Relaxed surfaces of MnCo3V4 (Im-3m)

Miller indices refer to the conventional cell with roughly a = 5.8 Å. A slab's termination, or an adsorbate's site, needn't be the most stable one. Unless it was free, the lattice is the bulk crystal's, which may come from another functional.

A (110) slab (9 Co, 3 Mn and 12 V atoms, net moment 11.1 μB), relaxed in r2SCAN with the first 8 atoms held:
24
Lattice="4.99 0 0 -1.6633 4.7046 0 0 0 24.7458" pbc="T T F"
Co 0 0 11.354
V 2.495 0 11.354
V -0.832 2.352 11.354
Mn 1.663 2.352 11.354
V 0.832 1.176 13.391
Co 3.327 1.176 13.391
Co 0 3.528 13.391
V 2.495 3.528 13.391
Mn 0 0 7.225
V 2.495 0 7.229
V -0.832 2.352 7.229
Co 1.663 2.352 7.44
V 0.832 1.177 9.306
Co 3.33 1.174 9.337
Co -0.003 3.53 9.337
V 2.495 3.528 9.306
Mn 0 0 15.45
V 2.495 0 15.427
V -0.832 2.352 15.427
Co 1.663 2.352 15.46
Co 3.308 1.19 17.329
Co 0.019 3.515 17.329
V 0.816 1.154 17.464
V 2.511 3.551 17.464

A (211) slab (15 Co, 5 Mn and 20 V atoms, net moment 23.4 μB), relaxed in r2SCAN with the first 16 atoms held:
40
Lattice="4.99 0 0 0 8.1486 0 0 0 25.1454" pbc="T T F"
Mn 1.663 0 10.808
V 4.158 0 10.808
Co 1.663 4.074 10.808
V 4.158 4.074 10.808
Co 0 2.037 11.985
V 2.495 2.037 11.985
Co 0 6.111 11.985
V 2.495 6.111 11.985
V 0.832 0 13.161
Co 3.327 0 13.161
V 0.832 4.074 13.161
Mn 3.327 4.074 13.161
Co 1.663 2.037 14.337
V 4.158 2.037 14.337
Co 1.663 6.111 14.337
V 4.158 6.111 14.337
V 4.127 1.96 7.234
V 4.127 6.189 7.234
Co 1.575 2.025 7.562
Co 1.575 6.124 7.562
V 2.495 0 8.431
V 2.489 4.074 8.388
Mn 4.906 4.074 8.397
Co 4.975 0 8.509
Co 3.338 2.025 9.633
Co 3.338 6.124 9.633
V 0.819 2.025 9.652
V 0.819 6.123 9.652
V 2.519 0 15.508
Mn 4.975 0 15.509
Co 0.003 4.074 15.489
V 2.507 4.074 15.547
V 0.825 2.001 16.69
Co 3.34 2.031 16.661
V 0.825 6.147 16.69
Co 3.34 6.118 16.661
Co 1.821 0 17.634
V 4.255 0 17.802
V 4.286 4.074 17.833
Mn 1.812 4.074 17.895

A (321) slab (21 Co, 7 Mn and 28 V atoms, net moment 30.8 μB), relaxed in r2SCAN with the first 20 atoms held:
56
Lattice="4.99 0 0 -1.6633 12.4472 0 0 0 25.3396" pbc="T T F"
Co 1.663 0.889 11.13
V 4.158 0.889 11.13
V 0.832 7.113 11.13
Mn 3.327 7.113 11.13
Co 1.663 4.89 11.9
V 4.158 4.89 11.9
V 0.832 11.114 11.9
Co 3.327 11.114 11.9
Mn 0 2.667 12.67
V 2.495 2.667 12.67
V -0.832 8.891 12.67
Co 1.663 8.891 12.67
V 0.832 0.445 13.44
Co 3.327 0.445 13.44
Co 0 6.668 13.44
V 2.495 6.668 13.44
V 0.832 4.445 14.21
Co 3.327 4.445 14.21
Mn 0 10.669 14.21
V 2.495 10.669 14.21
V 2.367 11.991 7.439
Co -0.088 11.897 7.486
Mn 1.487 3.562 8.041
V 0.788 9.725 8.028
V 3.977 3.562 8.09
Co 3.278 9.762 8.216
Co -0.004 1.318 8.847
V 2.503 1.265 8.82
V -0.891 7.436 8.814
Co 1.599 7.63 8.964
Co 0.025 5.358 9.627
V 2.522 5.406 9.584
V -0.869 11.543 9.59
Mn 1.627 11.55 9.623
V 0.825 3.116 10.335
Co -0.013 9.329 10.343
Co 3.328 3.113 10.381
V 2.482 9.312 10.358
Co 1.679 2.222 14.975
V 4.16 2.227 15.002
V 0.836 8.463 14.965
Co 3.314 8.459 14.98
V 2.507 0.005 15.741
Co 3.324 12.441 15.733
Mn 1.707 6.239 15.76
V 4.158 6.209 15.829
Co -0.012 3.962 16.352
Co 1.681 10.238 16.45
V -0.828 10.218 16.539
V 2.466 4.049 16.593
Co 0.078 8.078 17.02
V 0.883 1.786 17.319
V 2.506 8.049 17.332
Mn 3.427 1.759 17.393
Co 0.109 12.034 17.797
V 2.567 11.87 18.082

A (111) slab (21 Co, 7 Mn and 28 V atoms, net moment 28.8 μB), relaxed in r2SCAN with the first 24 atoms held:
56
Lattice="8.1486 0 0 4.0743 7.0569 0 0 0 25.3717" pbc="T T F"
V 2.037 1.176 10.607
V 6.111 1.176 10.607
V 4.074 4.705 10.607
V 8.149 4.705 10.607
Mn 4.074 2.352 11.438
Co 8.149 2.352 11.438
Co 6.111 5.881 11.438
Co 10.186 5.881 11.438
V 0 0 12.27
V 4.074 0 12.27
V 2.037 3.528 12.27
V 6.111 3.528 12.27
Co 2.037 1.176 13.102
Co 6.111 1.176 13.102
Co 4.074 4.705 13.102
Mn 8.149 4.705 13.102
V 4.074 2.352 13.933
V 8.149 2.352 13.933
V 6.111 5.881 13.933
V 10.186 5.881 13.933
Mn 0 0 14.765
Co 4.074 0 14.765
Co 2.037 3.528 14.765
Co 6.111 3.528 14.765
V 6.218 3.59 7.321
V 10.079 3.59 7.321
V 8.149 6.934 7.321
V 0 0 7.432
Mn 8.149 4.705 8.22
Co 2.075 1.198 8.352
Co 6.073 1.198 8.352
Co 4.074 4.66 8.352
V 8.149 2.335 8.799
V 4.074 2.352 8.752
V 6.096 5.89 8.799
V 10.201 5.89 8.799
Mn 0 0 9.8
Co 4.074 0.014 9.801
Co 2.05 3.521 9.801
Co 6.099 3.521 9.801
V 2.004 1.157 15.583
V 6.145 1.157 15.583
V 4.074 4.743 15.583
V 8.149 4.705 15.64
Co 8.149 2.356 16.424
Co 6.115 5.879 16.424
Co 10.183 5.879 16.424
Mn 4.074 2.352 16.453
V 0 0 17.208
V 4.074 0.027 17.27
V 2.061 3.515 17.27
V 6.088 3.515 17.27
Co 2.026 1.17 17.817
Co 6.123 1.17 17.817
Co 4.074 4.718 17.817
Mn 8.149 4.705 18.187
